Relaxed point defects in Zr2SiFeMn2 (Cmcm)

Each is one defect in a periodic cell, named by the atoms that it adds and removes. Nearby atoms may have rearranged, and its site needn't be the most stable one. Unless it was free, the lattice is the bulk crystal's, which may come from another functional.

One Zr vacancy (Fe8Mn16Si8Zr15, net moment 0.5 μB), relaxed in r2SCAN:
47
Lattice="-5.1499 0 8.0863 -5.1499 0 -8.0863 5.1499 -8.7365 0" pbc="T T T"
Mn -1.309 -8.036 -6.024
Fe -2.621 -5.834 -6.038
Mn -3.895 -3.615 -6.043
Fe -5.15 -1.491 -6.034
Zr 0 -5.846 -4.673
Zr -2.573 -1.463 -4.548
Si 0 -8.732 -4.011
Si -2.57 -4.363 -4.042
Zr -2.57 -7.263 -3.525
Zr -5.15 -2.89 -3.512
Mn -3.873 -5.084 -2.056
Fe 0 -7.253 -2.024
Mn -1.266 -5.143 -2.042
Mn 1.266 -5.143 -2.042
Fe -2.56 -2.878 -2.03
Mn -6.469 -0.734 -2.004
Mn -3.831 -0.734 -2.004
Mn -1.297 -0.745 -2.034
Zr -5.15 -2.996 -0.479
Zr 0 -2.909 -0.499
Zr -2.803 -7.147 -0.416
Zr 2.803 -7.147 -0.416
Si 0 -8.735 -0.003
Si -2.483 -4.322 -0.01
Si 2.483 -4.322 -0.01
Si 0 -0.067 0.012
Zr 0 -5.866 0.468
Zr -7.724 -1.451 0.488
Zr -2.576 -1.451 0.488
Mn -1.319 -7.985 2.004
Mn 1.319 -7.985 2.004
Fe -2.529 -5.834 2.048
Mn -6.463 -3.623 2.02
Mn -3.837 -3.623 2.02
Mn -1.255 -3.615 2.044
Fe -5.15 -1.509 1.994
Mn -3.841 -8.036 2.063
Zr 0 -5.835 3.532
Zr -2.577 -1.463 3.539
Si -2.58 -4.363 4.044
Si -5.15 -0.015 4.012
Zr -5.15 -2.928 4.532
Zr -2.579 -7.263 4.561
Fe 0 -7.269 6.03
Mn -1.276 -5.084 6.03
Fe -2.59 -2.878 6.056
Mn -3.853 -0.745 6.052

One Mn vacancy (Fe8Mn15Si8Zr16, net moment 1.7 μB), relaxed in r2SCAN:
47
Lattice="-5.1499 0 8.0863 -5.1499 0 -8.0863 5.1499 -8.7365 0" pbc="T T T"
Mn -1.317 -7.983 -6.065
Fe -2.574 -5.849 -6.065
Mn -3.896 -3.623 -6.065
Fe -5.181 -1.488 -6.065
Zr 0.006 -5.857 -4.535
Zr -2.564 -1.473 -4.542
Si -2.574 -4.373 -4.042
Si -5.167 0 -4.047
Zr -2.572 -7.262 -3.547
Zr -5.16 -2.902 -3.549
Fe 0.01 -7.249 -2.03
Mn -3.877 -5.112 -2.011
Mn -1.249 -5.124 -2.045
Mn 1.273 -5.112 -2.032
Fe -2.567 -2.881 -2.027
Mn -6.456 -0.751 -2.02
Mn -1.306 -0.751 -2.023
Mn -3.838 -0.749 -2.036
Zr -2.568 -7.27 -0.506
Zr 2.577 -7.262 -0.496
Zr -5.148 -2.891 -0.538
Zr -0.01 -2.902 -0.494
Si 0.007 -8.731 -0.013
Si -2.529 -4.389 -0.042
Si 2.576 -4.373 -0.001
Si -0.017 0 0.004
Zr -5.144 -5.857 0.492
Zr -0.001 -5.836 0.496
Zr -7.714 -1.473 0.499
Zr -2.585 -1.441 0.477
Mn -3.849 -7.985 2.022
Mn -1.316 -7.992 2.022
Mn 1.303 -7.996 2.022
Fe -2.635 -5.819 2.022
Mn -6.396 -3.629 2.022
Mn -1.34 -3.618 2.022
Fe -5.108 -1.474 2.022
Zr -0.001 -5.836 3.547
Zr -2.585 -1.441 3.566
Si 0.007 -8.731 4.056
Si -2.529 -4.389 4.086
Zr -2.568 -7.27 4.549
Zr -5.148 -2.891 4.581
Fe 0.01 -7.249 6.074
Mn -1.249 -5.124 6.088
Fe -2.567 -2.881 6.07
Mn -3.838 -0.749 6.079

One Fe vacancy (Fe7Mn16Si8Zr16, net moment 0.6 μB), relaxed in r2SCAN:
47
Lattice="-5.1499 0 8.0863 -5.1499 0 -8.0863 5.1499 -8.7365 0" pbc="T T T"
Mn -1.314 -8.011 -6.065
Fe -2.573 -5.856 -6.065
Mn -3.886 -3.626 -6.065
Fe -5.15 -1.493 -6.065
Zr 0 -5.827 -4.545
Zr -2.614 -1.47 -4.515
Si -2.589 -4.371 -4.033
Si -5.15 -0.004 -4.042
Zr -2.574 -7.266 -3.539
Zr -5.15 -2.909 -3.549
Fe 0 -7.236 -2.053
Mn -3.887 -5.114 -2.014
Mn -1.263 -5.114 -2.03
Mn 1.263 -5.114 -2.03
Fe -2.575 -2.882 -2.022
Mn -6.461 -0.751 -2.031
Mn -3.838 -0.751 -2.031
Mn -1.312 -0.751 -2.012
Zr -5.15 -2.914 -0.561
Zr -2.576 -7.266 -0.504
Zr 2.576 -7.266 -0.504
Zr 0 -2.909 -0.494
Si 0 -8.689 -0.078
Si -2.561 -4.371 -0.011
Si 2.561 -4.371 -0.011
Si 0 -0.004 -0.001
Zr -5.15 -5.827 0.502
Zr 0 -5.837 0.502
Zr -7.764 -1.47 0.472
Zr -2.536 -1.47 0.472
Mn -3.836 -8.011 2.022
Mn -1.302 -8.029 2.022
Mn 1.302 -8.029 2.022
Fe -2.577 -5.856 2.022
Mn -6.436 -3.627 2.022
Mn -3.864 -3.627 2.022
Mn -1.264 -3.626 2.022
Zr 0 -5.837 3.541
Zr -2.536 -1.47 3.571
Si 0 -8.689 4.121
Si -2.561 -4.371 4.054
Zr -2.576 -7.266 4.547
Zr -5.15 -2.914 4.604
Fe 0 -7.236 6.096
Mn -1.263 -5.114 6.073
Fe -2.575 -2.882 6.065
Mn -3.838 -0.751 6.074

One Si vacancy (Fe8Mn16Si7Zr16), relaxed in r2SCAN:
47
Lattice="-5.1499 0 8.0863 -5.1499 0 -8.0863 5.1499 -8.7365 0" pbc="T T T"
Mn -1.308 -8.014 -6.093
Fe -2.568 -5.857 -6.076
Mn -3.877 -3.609 -6.069
Fe -5.15 -1.494 -6.083
Zr 0 -5.838 -4.554
Zr -2.576 -1.469 -4.535
Si -2.569 -4.368 -4.043
Si -5.15 -0.007 -4.05
Zr -2.576 -7.268 -3.552
Zr -5.15 -2.905 -3.543
Fe 0 -7.252 -2.035
Mn -3.877 -5.128 -2.017
Mn -1.264 -5.113 -2.021
Mn 1.264 -5.113 -2.021
Fe -2.568 -2.88 -2.01
Mn -6.459 -0.746 -2.022
Mn -3.841 -0.746 -2.022
Mn -1.308 -0.723 -1.993
Zr -2.518 -7.24 -0.51
Zr 2.518 -7.24 -0.51
Zr -5.15 -2.911 -0.512
Zr 0 -2.938 -0.505
Si -2.575 -4.368 0
Si 2.575 -4.368 0
Si -5.15 0 0
Zr -5.15 -5.799 0.506
Zr 0 -5.826 0.513
Zr -7.668 -1.497 0.51
Zr -2.632 -1.497 0.51
Mn -3.842 -8.014 1.994
Mn -1.309 -7.991 2.022
Mn 1.309 -7.991 2.022
Fe -2.582 -5.857 2.01
Mn -6.413 -3.624 2.021
Mn -3.886 -3.624 2.021
Mn -1.273 -3.609 2.017
Fe -5.15 -1.485 2.035
Zr 0 -5.832 3.544
Zr -2.574 -1.469 3.552
Si -2.581 -4.368 4.043
Si 0 -8.729 4.05
Zr -2.574 -7.268 4.535
Zr -5.15 -2.899 4.554
Fe 0 -7.242 6.083
Mn -1.273 -5.128 6.069
Fe -2.582 -2.88 6.076
Mn -3.842 -0.723 6.093
